Relaxed point defects in Sn5O6 (P21/c)

Each is one defect in a periodic cell, named by the atoms that it adds and removes. Nearby atoms may have rearranged, and its site needn't be the most stable one. Unless it was free, the lattice is the bulk crystal's, which may come from another functional.

One Sn vacancy (O48Sn39, charge +2), loosely relaxed in r2SCAN+rVV10:
87
Lattice="0.2077 9.6902 -5.7676 0.2077 -9.6902 -5.7676 -13.5361 0 -0.0328" pbc="T T T"
O -7.403 0.987 -10.631
O -0.454 -1.487 -10.381
Sn -5.667 0.312 -9.992
O -12.472 0.965 -9.962
Sn -10.581 0.058 -9.607
Sn -7.92 -2.565 -9.55
O -5.691 3.499 -9.31
O -6.079 -1.469 -9.139
O -1.573 -3.342 -8.917
O -1.618 1.519 -8.901
Sn 0.306 -2.467 -8.718
Sn 0.251 2.42 -8.724
O -11.389 -1.55 -8.538
O -11.434 3.318 -8.523
O -5.688 1.072 -7.957
O -7.084 -3.519 -7.883
Sn -2.367 -0.107 -7.856
Sn -2.391 -4.892 -7.828
Sn -2.416 4.94 -7.818
Sn -4.824 2.91 -7.651
O -0.55 -5.849 -7.511
Sn -5.225 -2.57 -7.532
O -0.532 -1.017 -7.505
O -0.653 3.879 -7.52
O -12.474 -3.43 -7.074
O -12.554 1.463 -7.076
O -12.524 6.277 -7.066
Sn -7.428 0.203 -6.961
Sn -10.691 -7.326 -6.752
Sn -10.648 -2.42 -6.773
Sn -10.68 2.397 -6.779
Sn -7.864 4.937 -6.826
Sn -10.676 7.265 -6.728
Sn -7.794 -4.946 -6.539
O -5.845 -5.752 -6.441
O -6.055 3.848 -6.384
O -6.046 -1.203 -6.2
O -1.714 -8.859 -6.052
O -1.664 -3.974 -6.068
O -1.693 0.801 -6.067
O -1.735 5.729 -6.035
Sn 0.184 -4.876 -5.84
Sn 0.202 -0.026 -5.843
Sn 0.15 4.817 -5.834
O -11.457 -0.876 -5.652
O -11.518 -5.796 -5.631
O -11.528 3.917 -5.644
O -11.487 8.806 -5.63
O -6.923 0.981 -5.089
O -6.888 -3.846 -4.981
Sn -2.48 -2.423 -4.98
Sn -2.532 2.318 -4.976
O -7.154 5.775 -5.021
Sn -2.532 -7.356 -4.93
Sn -2.542 7.287 -4.872
Sn -5.058 -4.835 -4.739
Sn -5.095 -0.049 -4.703
Sn -5.272 4.865 -4.679
O -0.74 -6.309 -4.624
O -0.626 -1.49 -4.635
O -0.722 3.352 -4.645
O -12.62 -3.916 -4.187
O -12.637 0.942 -4.194
O -12.637 5.761 -4.194
Sn -7.901 2.435 -3.957
Sn -10.772 -4.873 -3.882
Sn -7.763 -2.318 -3.887
Sn -10.764 0.018 -3.857
Sn -10.793 4.794 -3.87
O -6.032 3.346 -3.551
O -5.967 -1.315 -3.348
O -1.783 -3.297 -3.172
O -1.819 1.501 -3.18
Sn -13.426 -2.433 -2.99
Sn 0.055 2.389 -2.961
O -11.562 -1.565 -2.764
O -11.607 3.258 -2.764
O -7.159 -3.207 -2.052
Sn -2.614 -0.061 -2.068
O -7.297 1.607 -2.102
Sn -5.33 2.38 -1.824
O -0.753 -0.994 -1.749
Sn -5.334 -2.196 -1.561
O -12.753 1.423 -1.312
Sn -8.128 0.144 -0.926
O -6.171 -0.614 -0.419
Sn -0.034 -0.036 -0.062

One Sn vacancy (O48Sn39, charge +4), loosely relaxed in r2SCAN+rVV10:
87
Lattice="0.2077 9.6902 -5.7676 0.2077 -9.6902 -5.7676 -13.5361 0 -0.0328" pbc="T T T"
O -0.281 -1.402 -10.38
O -8.727 0.57 -10.312
O -12.122 1.028 -10.013
Sn -10.495 -0.144 -9.767
Sn -6.716 0.572 -9.798
O -5.58 2.287 -9.57
Sn -7.937 -2.692 -9.463
O -6.28 -1.314 -9.181
O -1.432 -3.304 -8.952
O -1.428 1.539 -8.997
Sn -13.127 -2.407 -8.758
Sn -13.111 2.447 -8.746
O -11.193 -1.477 -8.493
O -11.24 3.318 -8.55
Sn -2.296 -4.842 -7.876
Sn -2.288 0.02 -7.864
O -7.062 1.115 -7.859
O -6.974 -3.502 -7.807
Sn -2.288 4.87 -7.773
Sn -5.178 -2.352 -7.629
O -0.464 -5.82 -7.517
O -0.443 -0.949 -7.54
O -0.455 3.881 -7.511
Sn -5.292 2.161 -7.356
O -12.392 -3.376 -7.117
O -12.381 1.451 -7.097
O -12.403 6.271 -7.129
Sn -10.549 2.437 -6.768
Sn -7.92 4.966 -6.807
Sn -10.563 7.191 -6.836
Sn -10.633 -7.228 -6.75
Sn -10.549 -2.467 -6.671
O -6.074 3.932 -6.633
Sn -7.715 -4.946 -6.511
Sn -7.919 -0.18 -6.484
O -5.866 -5.975 -6.424
O -1.583 -8.833 -6.086
O -1.604 -3.98 -6.063
O -6.07 -1.205 -6.138
O -1.588 0.921 -6.097
O -1.55 5.785 -6.045
Sn -13.262 -4.819 -5.905
Sn -13.283 0.007 -5.885
Sn -13.241 4.867 -5.867
O -11.386 -5.685 -5.668
O -11.435 -0.914 -5.651
O -11.355 8.776 -5.729
O -11.37 3.961 -5.645
O -6.984 1.046 -5.086
Sn -2.299 -7.269 -5.006
Sn -2.402 2.463 -4.982
O -7.138 5.796 -5.021
Sn -2.434 -2.46 -4.945
Sn -5.21 4.824 -4.854
Sn -2.38 7.333 -4.924
O -0.498 -6.321 -4.663
O -6.729 -4.167 -4.737
Sn -5.091 -5.555 -4.574
O -0.623 -1.445 -4.644
Sn -5.127 -0.017 -4.649
O -0.554 3.422 -4.631
O -12.521 -3.858 -4.233
O -12.545 0.966 -4.205
O -12.435 5.87 -4.221
Sn -7.961 2.588 -4.112
Sn -10.681 -4.799 -3.889
Sn -7.623 -2.473 -3.915
Sn -10.717 0 -3.918
Sn -10.668 4.798 -3.86
O -6.076 3.385 -3.653
O -1.702 -3.316 -3.17
O -6.127 -1.159 -3.225
O -1.722 1.549 -3.2
Sn -13.371 -2.42 -3.018
Sn -13.394 2.417 -3.003
O -11.482 -1.563 -2.808
O -11.516 3.297 -2.768
O -7.576 1.797 -2.215
Sn -2.495 -0.05 -2.126
Sn -5.504 2.234 -1.964
O -7.325 -3.043 -1.941
O -0.632 -0.967 -1.765
Sn -8.637 0.266 -1.274
O -12.64 1.464 -1.318
Sn -5.738 -1.759 -1.207
O -6.799 0.033 -0.21
Sn -13.449 0.002 -0.138

One Sn vacancy (O48Sn39, charge -2), loosely relaxed in r2SCAN+rVV10:
87
Lattice="0.2077 9.6902 -5.7676 0.2077 -9.6902 -5.7676 -13.5361 0 -0.0328" pbc="T T T"
O -7.743 0.447 -10.789
O -0.388 -1.455 -10.341
Sn -5.811 0.444 -10.137
O -12.382 1.007 -9.92
Sn -7.837 -2.519 -9.668
Sn -10.461 0.072 -9.56
O -6.021 -1.497 -9.328
O -5.834 3.636 -9.175
O -1.527 -3.311 -8.875
O -1.534 1.545 -8.884
Sn -13.207 -2.412 -8.692
Sn -13.213 2.447 -8.706
O -11.354 -1.529 -8.497
O -11.344 3.335 -8.492
O -6.615 1.17 -8.121
O -6.97 -3.537 -8.007
Sn -2.376 -4.851 -7.776
Sn -2.412 0.037 -7.764
Sn -2.375 4.896 -7.763
Sn -5.154 -2.483 -7.701
Sn -5.057 2.501 -7.71
O -0.508 -5.805 -7.461
O -0.536 -0.954 -7.458
O -0.513 3.909 -7.461
O -12.472 -3.383 -7.019
O -12.485 1.48 -7.031
Sn -7.806 4.775 -6.954
O -12.471 6.33 -7.022
Sn -7.741 -0.002 -6.92
Sn -10.625 -7.298 -6.694
Sn -7.796 -4.941 -6.717
Sn -10.601 -2.408 -6.744
Sn -10.601 2.422 -6.727
Sn -10.589 7.304 -6.707
O -5.921 -5.845 -6.406
O -6.004 -1.134 -6.386
O -6.037 3.777 -6.378
O -1.661 -8.821 -5.984
O -1.636 -3.946 -6.006
O -1.643 0.91 -5.996
O -1.641 5.765 -5.981
Sn -13.302 -9.681 -5.799
Sn -13.318 -4.838 -5.82
Sn -13.317 0.014 -5.83
Sn -13.311 4.868 -5.815
O -11.468 -5.737 -5.6
O -11.45 -0.877 -5.628
O -11.448 3.964 -5.609
O -11.411 8.852 -5.596
O -7.046 -3.871 -5.087
O -7.085 0.887 -5.094
O -7.197 5.727 -5.131
Sn -2.497 -7.27 -4.883
Sn -2.475 -2.408 -4.9
Sn -2.49 2.445 -4.884
Sn -2.49 7.309 -4.858
Sn -5.186 -0.027 -4.805
Sn -5.181 -4.814 -4.691
Sn -5.319 4.819 -4.712
O -0.642 -6.279 -4.574
O -0.6 -1.445 -4.581
O -0.613 3.398 -4.579
O -12.577 -3.873 -4.137
O -12.583 0.969 -4.149
O -12.575 5.81 -4.131
Sn -7.85 -2.348 -3.958
Sn -7.937 2.402 -3.963
Sn -10.701 0.019 -3.859
Sn -10.722 -4.824 -3.846
Sn -10.721 4.827 -3.819
O -5.968 -1.46 -3.553
O -6.069 3.294 -3.542
O -1.734 -3.268 -3.114
O -1.752 1.543 -3.108
Sn -13.402 -2.397 -2.934
Sn -13.424 2.422 -2.938
O -11.531 -1.526 -2.738
O -11.558 3.29 -2.714
O -7.22 -3.291 -2.179
O -7.37 1.542 -2.121
Sn -2.573 -0.013 -2.004
Sn -5.42 2.288 -1.781
Sn -5.38 -2.31 -1.697
O -0.698 -0.948 -1.686
O -12.713 1.464 -1.258
Sn -8.195 -0.159 -1.184
O -6.277 -0.794 -0.712

One Sn vacancy (O48Sn39, charge -4), loosely relaxed in r2SCAN+rVV10:
87
Lattice="0.2077 9.6902 -5.7676 0.2077 -9.6902 -5.7676 -13.5361 0 -0.0328" pbc="T T T"
O -7.032 0.838 -10.82
Sn -5.076 -0.02 -10.453
O -0.099 -1.397 -10.285
O -11.901 1.297 -9.993
Sn -7.818 -2.518 -9.719
Sn -7.933 2.302 -9.664
Sn -10.422 -0.055 -9.456
O -5.886 -1.635 -9.425
O -6.016 3.319 -9.387
O -1.573 -3.231 -8.895
O -1.425 1.431 -8.94
Sn -13.121 2.393 -8.789
Sn 0.301 -2.468 -8.682
O -11.346 -1.584 -8.416
O -11.376 3.491 -8.353
Sn -2.374 -4.753 -7.868
O -7.125 -3.392 -7.933
O -7.076 1.422 -7.939
Sn -2.303 -0.071 -7.828
Sn -5.18 2.365 -7.713
Sn -2.337 4.771 -7.73
Sn -5.216 -2.501 -7.634
O -0.551 -5.718 -7.482
O -0.482 3.799 -7.463
O -0.51 -1.025 -7.376
O -12.43 1.395 -7.09
O -12.507 -3.391 -6.986
O -12.462 6.313 -6.98
Sn -7.82 4.844 -6.906
Sn -7.932 -4.883 -6.727
Sn -7.933 -0.019 -6.73
Sn -10.614 2.424 -6.726
Sn -10.593 7.302 -6.715
Sn -10.673 -2.453 -6.645
O -5.959 -5.682 -6.479
O -6.024 -0.953 -6.526
O -5.957 3.871 -6.529
Sn -11.106 -7.781 -6.169
O -1.557 5.75 -6.053
O -2.3 -8.908 -6.019
O -1.704 -3.916 -6.014
O -1.644 0.901 -6.038
Sn 0.154 -4.823 -5.754
Sn 0.208 0 -5.769
Sn -13.274 4.822 -5.816
O -11.417 3.915 -5.558
O -10.816 8.908 -5.554
O -11.564 -5.752 -5.519
O -11.476 -0.901 -5.533
Sn -2.01 7.779 -5.402
O -7.16 5.681 -5.092
O -7.163 -3.872 -5.042
O -7.095 0.952 -5.045
Sn -2.528 -7.302 -4.857
Sn -2.449 2.453 -4.926
Sn -2.506 -2.425 -4.845
Sn -5.186 0.017 -4.841
Sn -5.188 4.882 -4.844
Sn -5.3 -4.846 -4.665
O -0.659 -6.314 -4.591
O -0.614 3.391 -4.586
O -0.69 -1.395 -4.482
O -12.609 1.026 -4.196
O -12.639 -3.8 -4.108
O -12.57 5.717 -4.089
Sn -7.939 -2.366 -3.857
Sn -7.904 2.499 -3.937
Sn -10.785 -4.773 -3.841
Sn -10.816 0.071 -3.743
Sn -10.748 4.752 -3.704
O -6.043 -1.423 -3.632
O -5.995 3.39 -3.639
O -1.745 -3.493 -3.218
O -1.773 1.583 -3.156
Sn -13.42 2.468 -2.89
Sn 0 -2.394 -2.783
O -11.547 3.231 -2.676
O -11.696 -1.432 -2.632
O -7.103 -3.321 -2.184
Sn -2.699 0.054 -2.119
O -7.233 1.634 -2.146
Sn -5.186 -2.303 -1.908
Sn -5.301 2.517 -1.852
O -1.22 -1.297 -1.579
O -13.018 1.396 -1.288
Sn -8.044 0.018 -1.12
O -6.088 -0.84 -0.752

One Sn vacancy (O48Sn39, charge +1, atomic moments summing to 0.8 μB), loosely relaxed in r2SCAN+rVV10:
87
Lattice="0.2077 9.6902 -5.7676 0.2077 -9.6902 -5.7676 -13.5361 0 -0.0328" pbc="T T T"
O -7.181 0.948 -10.613
O -0.47 -1.485 -10.375
Sn -5.357 0.337 -10.08
O -12.496 0.955 -9.945
Sn -10.59 0.056 -9.606
Sn -7.815 -2.429 -9.546
O -5.668 3.524 -9.308
O -5.964 -1.402 -9.146
O -1.586 -3.342 -8.916
O -1.67 1.539 -8.889
Sn 0.291 -2.466 -8.714
Sn 0.216 2.416 -8.717
O -11.401 -1.551 -8.536
O -11.465 3.314 -8.514
O -6.983 -3.484 -7.932
Sn -2.39 -0.119 -7.853
Sn -2.412 -4.891 -7.826
O -5.494 1.132 -7.841
Sn -2.442 4.947 -7.795
Sn -5.132 -2.52 -7.563
Sn -4.808 3.006 -7.634
O -0.56 -5.843 -7.512
O -0.536 -1.017 -7.498
O -0.682 3.881 -7.51
O -12.488 -3.428 -7.068
Sn -7.303 0.275 -7.057
O -12.59 1.466 -7.064
O -12.553 6.274 -7.057
Sn -10.689 -7.324 -6.75
Sn -10.656 -2.422 -6.77
Sn -10.706 2.387 -6.766
Sn -7.893 4.944 -6.795
Sn -7.795 -4.925 -6.657
Sn -10.692 7.256 -6.71
O -5.867 -5.768 -6.449
O -6.037 3.912 -6.356
O -6.003 -1.188 -6.24
O -1.674 -3.973 -6.065
O -1.716 0.792 -6.059
O -1.727 -8.859 -6.043
O -1.76 5.725 -6.019
Sn 0.171 -4.879 -5.834
Sn 0.183 -0.031 -5.832
Sn 0.129 4.815 -5.823
O -11.525 -5.785 -5.629
O -11.47 -0.877 -5.646
O -11.55 3.92 -5.64
O -11.512 8.803 -5.623
O -6.937 0.949 -5.087
O -6.981 -3.876 -5.019
Sn -2.506 -2.422 -4.985
Sn -2.549 2.313 -4.966
O -7.157 5.851 -5.036
Sn -2.563 -7.336 -4.945
Sn -2.562 7.298 -4.864
Sn -5.11 -4.79 -4.767
Sn -5.1 -0.059 -4.701
O -0.738 -6.313 -4.621
O -0.642 -1.497 -4.624
O -0.734 3.346 -4.637
Sn -5.316 4.905 -4.604
O -12.644 -3.918 -4.175
O -12.649 0.937 -4.185
O -12.655 5.763 -4.187
Sn -10.794 -4.876 -3.869
Sn -7.805 -2.325 -3.926
Sn -7.933 2.359 -3.929
Sn -10.796 4.801 -3.87
Sn -10.774 0.002 -3.841
O -6.096 3.349 -3.534
O -5.951 -1.42 -3.423
O -1.815 -3.309 -3.168
O -1.828 1.497 -3.173
Sn 0.045 2.388 -2.953
Sn 0.082 -2.44 -2.945
O -11.585 -1.579 -2.752
O -11.621 3.263 -2.764
O -7.21 -3.239 -2.095
Sn -2.636 -0.062 -2.056
O -7.269 1.515 -2.107
Sn -5.344 2.37 -1.825
O -0.769 -0.996 -1.741
Sn -5.352 -2.303 -1.625
O -12.766 1.426 -1.304
Sn -8.062 0.07 -0.845
O -6.132 -0.76 -0.503
Sn -0.052 -0.03 -0.055

One Sn vacancy (O48Sn39, charge +3, atomic moments summing to 0.8 μB), loosely relaxed in r2SCAN+rVV10:
87
Lattice="0.2077 9.6902 -5.7676 0.2077 -9.6902 -5.7676 -13.5361 0 -0.0328" pbc="T T T"
O -0.258 -1.413 -10.374
O -8.729 0.635 -10.316
O -12.077 0.997 -9.998
Sn -10.447 -0.193 -9.764
Sn -6.722 0.603 -9.806
O -5.641 2.349 -9.619
Sn -7.959 -2.645 -9.516
O -6.289 -1.289 -9.194
O -1.392 1.503 -8.991
O -1.437 -3.304 -8.938
Sn -13.123 -2.424 -8.748
Sn -13.093 2.421 -8.745
O -11.195 -1.496 -8.48
O -11.235 3.307 -8.544
Sn -2.297 -4.851 -7.865
Sn -2.279 0.002 -7.866
O -7.025 1.133 -7.856
O -7.048 -3.45 -7.83
Sn -2.284 4.842 -7.765
Sn -5.216 -2.356 -7.644
O -0.454 -5.821 -7.516
O -0.434 -0.967 -7.528
O -0.436 3.868 -7.514
Sn -5.247 2.208 -7.43
O -12.388 -3.39 -7.104
O -12.38 1.44 -7.085
O -12.389 6.261 -7.129
Sn -10.543 7.183 -6.856
Sn -10.608 -7.218 -6.753
Sn -10.534 2.418 -6.766
Sn -7.919 4.943 -6.82
Sn -10.549 -2.471 -6.655
Sn -7.789 -4.926 -6.567
O -6.06 3.938 -6.634
O -5.907 -5.893 -6.459
Sn -7.921 -0.17 -6.509
O -1.549 -8.836 -6.071
O -1.598 -3.991 -6.052
O -6.074 -1.196 -6.148
O -1.593 0.905 -6.088
O -1.533 5.77 -6.039
Sn -13.258 -4.836 -5.893
Sn -13.284 0.001 -5.876
Sn -13.227 4.848 -5.87
O -11.376 -5.692 -5.659
O -11.333 8.757 -5.73
O -11.437 -0.919 -5.641
O -11.356 3.953 -5.644
O -7.016 1.013 -5.058
Sn -2.307 -7.278 -4.984
Sn -2.405 2.449 -4.963
O -7.158 5.794 -5.023
Sn -2.436 -2.47 -4.933
Sn -5.217 4.837 -4.859
Sn -2.357 7.327 -4.927
O -6.897 -4.139 -4.777
O -0.476 -6.347 -4.658
Sn -5.179 -5.429 -4.588
O -0.62 -1.452 -4.634
Sn -5.153 -0.008 -4.646
O -0.545 3.406 -4.63
O -12.519 -3.866 -4.227
O -12.544 0.959 -4.198
O -12.448 5.853 -4.215
Sn -7.962 2.59 -4.112
Sn -10.678 -4.809 -3.872
Sn -7.705 -2.434 -3.89
Sn -10.709 0.003 -3.915
Sn -10.661 4.812 -3.863
O -6.067 3.384 -3.666
O -1.7 -3.326 -3.159
O -6.123 -1.176 -3.226
O -1.706 1.541 -3.182
Sn -13.37 -2.429 -3.01
Sn -13.381 2.415 -2.996
O -11.482 -1.564 -2.812
O -11.504 3.3 -2.769
O -7.568 1.803 -2.207
Sn -2.477 -0.05 -2.095
O -7.305 -3.07 -1.95
Sn -5.501 2.281 -1.943
O -0.613 -0.975 -1.751
Sn -8.625 0.272 -1.288
O -12.615 1.462 -1.312
Sn -5.736 -1.771 -1.219
O -6.805 0.023 -0.21
Sn -13.421 0 -0.124

One Sn vacancy (O48Sn39, charge -1, atomic moments summing to 0.7 μB), loosely relaxed in r2SCAN+rVV10:
87
Lattice="0.2077 9.6902 -5.7676 0.2077 -9.6902 -5.7676 -13.5361 0 -0.0328" pbc="T T T"
O -7.776 0.63 -10.824
O -0.39 -1.46 -10.335
Sn -5.946 0.359 -10.093
O -12.392 1 -9.918
Sn -7.888 -2.609 -9.674
Sn -10.489 0.07 -9.556
O -6.069 -1.526 -9.312
O -5.843 3.586 -9.234
O -1.524 -3.321 -8.869
O -1.528 1.532 -8.877
Sn -13.199 -2.423 -8.692
Sn -13.213 2.445 -8.702
O -11.347 -1.538 -8.491
O -11.345 3.333 -8.493
O -6.495 1.099 -8.129
O -7.021 -3.555 -7.999
Sn -2.369 -4.86 -7.771
Sn -2.386 0.008 -7.765
Sn -2.367 4.903 -7.76
Sn -5.192 -2.53 -7.671
Sn -5.002 2.535 -7.748
O -0.508 -5.809 -7.459
O -0.521 -0.965 -7.455
O -0.52 3.908 -7.461
O -12.463 -3.389 -7.016
O -12.481 1.479 -7.03
Sn -7.783 4.785 -6.976
O -12.465 6.326 -7.023
Sn -7.734 -0.022 -6.923
Sn -10.636 -7.302 -6.694
Sn -7.833 -4.943 -6.676
Sn -10.601 -2.41 -6.731
Sn -10.602 2.421 -6.733
Sn -10.597 7.299 -6.706
O -5.94 -5.834 -6.425
O -6.035 -1.182 -6.351
O -6.011 3.761 -6.414
O -1.667 -8.827 -5.988
O -1.637 -3.952 -6.004
O -1.638 0.894 -6
O -1.638 5.767 -5.981
Sn -13.318 -4.842 -5.817
Sn -13.306 0.011 -5.828
Sn -13.306 4.865 -5.815
O -11.474 -5.747 -5.595
O -11.436 -0.869 -5.621
O -11.44 3.965 -5.611
O -11.418 8.846 -5.596
O -7.041 -3.855 -5.071
O -7.082 0.897 -5.13
O -7.176 5.696 -5.135
Sn -2.485 -7.288 -4.871
Sn -2.464 -2.404 -4.904
Sn -2.473 2.443 -4.904
Sn -5.182 -0.022 -4.817
Sn -5.282 4.806 -4.751
Sn -2.485 7.303 -4.845
Sn -5.185 -4.818 -4.713
O -0.654 -6.283 -4.572
O -0.592 -1.449 -4.584
O -0.607 3.395 -4.583
O -12.579 -3.88 -4.134
O -12.583 0.968 -4.146
O -12.567 5.806 -4.134
Sn -7.933 2.424 -4.01
Sn -7.832 -2.329 -3.933
Sn -10.721 -4.827 -3.848
Sn -10.707 0.027 -3.847
Sn -10.723 4.817 -3.817
O -6.052 3.296 -3.581
O -5.977 -1.381 -3.488
O -1.737 -3.265 -3.113
O -1.757 1.548 -3.117
Sn -13.399 -2.399 -2.936
Sn -13.426 2.42 -2.937
O -11.531 -1.525 -2.733
O -11.561 3.287 -2.714
O -7.373 1.567 -2.161
O -7.174 -3.257 -2.15
Sn -2.568 -0.012 -2.017
Sn -5.418 2.324 -1.819
O -0.703 -0.952 -1.689
Sn -5.366 -2.229 -1.649
O -12.72 1.461 -1.256
Sn -8.209 -0.077 -1.194
O -6.279 -0.682 -0.609
Sn -13.515 0.002 -0.034

One Sn vacancy (O48Sn39, charge -3, atomic moments summing to 0.7 μB), loosely relaxed in r2SCAN+rVV10:
87
Lattice="0.2077 9.6902 -5.7676 0.2077 -9.6902 -5.7676 -13.5361 0 -0.0328" pbc="T T T"
O -7.064 0.876 -10.823
Sn -5.169 0.01 -10.429
O 0.023 -1.293 -10.217
O -11.914 1.278 -9.947
Sn -7.872 -2.527 -9.701
Sn -7.959 2.319 -9.635
O -5.954 -1.592 -9.389
Sn -10.413 -0.089 -9.43
O -6.018 3.308 -9.378
O -1.577 -3.176 -8.874
O -1.427 1.418 -8.924
Sn -13.129 2.407 -8.759
Sn 0.297 -2.472 -8.64
O -11.345 -1.599 -8.378
O -11.38 3.495 -8.354
Sn -2.362 -4.726 -7.884
O -7.13 -3.421 -7.942
O -7.078 1.413 -7.938
Sn -2.312 -0.078 -7.794
Sn -5.195 2.372 -7.688
Sn -2.346 4.82 -7.723
Sn -5.238 -2.499 -7.632
O -0.559 -5.726 -7.495
O -0.5 -1.005 -7.374
O -0.506 3.83 -7.445
O -12.443 1.432 -7.058
O -12.5 -3.413 -6.97
O -12.476 6.347 -6.984
Sn -7.846 4.853 -6.892
Sn -7.926 -4.91 -6.731
Sn -7.953 -0.023 -6.728
Sn -10.611 2.45 -6.715
Sn -10.597 7.326 -6.695
Sn -10.666 -2.468 -6.607
O -5.953 -5.732 -6.475
O -6.047 -0.97 -6.498
O -5.978 3.88 -6.516
Sn -11.172 -7.893 -6.1
O -1.552 5.864 -6.061
O -2.241 -9.199 -5.971
O -1.693 -3.95 -6.006
O -1.646 0.903 -6.021
Sn 0.167 -4.872 -5.769
Sn -13.319 0.01 -5.798
Sn -13.279 4.852 -5.815
O -11.415 3.97 -5.584
Sn -1.687 7.948 -5.578
O -11.56 -5.809 -5.524
O -11.47 -0.891 -5.528
O -10.947 8.909 -5.534
O -7.13 -3.888 -5.057
O -7.099 0.955 -5.054
O -7.171 5.714 -5.098
Sn -2.461 -7.442 -4.913
Sn -2.496 -2.445 -4.872
Sn -2.448 2.478 -4.942
Sn -5.199 0.015 -4.835
Sn -5.21 4.896 -4.833
Sn -5.291 -4.88 -4.676
O -0.663 -6.349 -4.59
O -0.62 3.421 -4.589
O -0.674 -1.417 -4.516
O -12.628 1.011 -4.172
O -12.613 -3.835 -4.137
O -12.578 5.762 -4.103
Sn -10.756 -4.817 -3.875
Sn -7.93 -2.381 -3.887
Sn -7.91 2.496 -3.934
Sn -10.806 0.094 -3.745
Sn -10.757 4.781 -3.715
O -6.026 -1.44 -3.615
O -5.999 3.4 -3.628
O -1.734 -3.474 -3.22
O -1.778 1.623 -3.148
Sn 0.061 -2.423 -2.858
Sn -13.397 2.484 -2.894
O -11.662 -1.44 -2.655
O -11.54 3.241 -2.743
O -7.113 -3.333 -2.194
Sn -2.72 0.069 -2.21
O -7.199 1.59 -2.173
Sn -5.246 -2.309 -1.867
Sn -5.282 2.502 -1.872
O -1.155 -1.255 -1.686
O -13.074 1.405 -1.276
Sn -8.089 0.036 -1.121
O -6.149 -0.848 -0.724

One interstitial Sn atom (O48Sn41, charge +2), loosely relaxed in r2SCAN+rVV10:
89
Lattice="0.2077 9.6902 -5.7676 0.2077 -9.6902 -5.7676 -13.5361 0 -0.0328" pbc="T T T"
O -6.841 0.724 -10.951
Sn -4.874 -0.032 -10.517
O -0.436 -1.45 -10.34
O -12.389 0.976 -9.918
Sn -7.663 -2.232 -9.829
Sn -10.548 0.017 -9.588
O -5.736 -1.498 -9.371
O -6.15 3.399 -9.301
O -1.604 -3.29 -8.897
O -1.573 1.509 -8.909
Sn -8.223 2.67 -8.867
Sn 0.272 -2.419 -8.671
Sn 0.274 2.412 -8.672
O -11.372 -1.541 -8.485
O -11.427 3.337 -8.453
O -7.228 -3.041 -7.943
Sn -2.398 -4.835 -7.794
Sn -2.401 -0.033 -7.801
Sn -2.394 4.814 -7.805
O -7.028 1.459 -7.726
Sn -5.121 2.434 -7.687
Sn -5.208 -2.442 -7.566
O -0.563 -5.8 -7.477
O -0.554 3.858 -7.457
O -0.544 -0.977 -7.447
O -12.502 -3.398 -7.036
O -12.527 1.443 -7.026
O -12.495 6.277 -7.047
Sn -8.381 -4.306 -6.852
Sn -7.743 4.903 -6.771
Sn -10.724 -7.303 -6.738
Sn -10.731 -2.363 -6.688
Sn -10.717 2.419 -6.676
Sn -10.661 7.243 -6.708
Sn -7.844 -0.058 -6.587
O -5.878 3.943 -6.465
O -5.92 -0.892 -6.41
O -5.7 -6.067 -6.283
O -1.675 -8.825 -6.023
O -1.687 -3.958 -6.021
O -1.702 0.886 -6.027
O -1.68 5.735 -6.03
Sn -7.499 -7.049 -5.849
Sn 0.176 -4.859 -5.793
Sn 0.155 0.015 -5.768
Sn 0.173 4.848 -5.797
O -11.477 -5.73 -5.604
O -11.503 -0.863 -5.575
O -11.488 3.976 -5.583
O -11.451 8.819 -5.606
O -7.168 -3.831 -5.176
O -7.072 5.796 -5.026
Sn -2.497 -7.277 -4.914
Sn -2.503 -2.423 -4.89
O -7.088 0.909 -4.864
Sn -2.511 2.432 -4.924
Sn -2.494 7.287 -4.935
Sn -5.146 0.033 -4.695
Sn -5.139 4.902 -4.747
O -0.646 -6.308 -4.583
Sn -5.336 -4.8 -4.645
O -0.669 -1.44 -4.562
O -0.669 3.398 -4.594
O -12.615 -3.851 -4.18
O -12.647 5.825 -4.15
O -12.619 0.986 -4.149
Sn -7.921 -2.364 -3.881
Sn -10.813 -4.825 -3.808
Sn -10.774 0.033 -3.787
Sn -7.864 2.508 -3.823
Sn -10.803 4.893 -3.812
O -6.034 -1.431 -3.536
O -5.979 3.439 -3.54
O -1.783 1.529 -3.153
O -1.763 -3.335 -3.141
Sn 0.084 -2.426 -2.902
Sn 0.059 2.437 -2.924
O -11.576 -1.548 -2.719
O -11.616 3.327 -2.725
O -7.121 -3.343 -2.193
Sn -5.137 -2.513 -1.968
Sn -2.568 -0.036 -2.042
O -7.16 1.634 -1.958
Sn -4.96 2.497 -1.99
O -0.728 -0.986 -1.683
O -12.764 1.459 -1.277
Sn -7.784 -0.324 -1.209
O -5.898 -1.058 -0.728
Sn -0.015 -0.003 -0.012
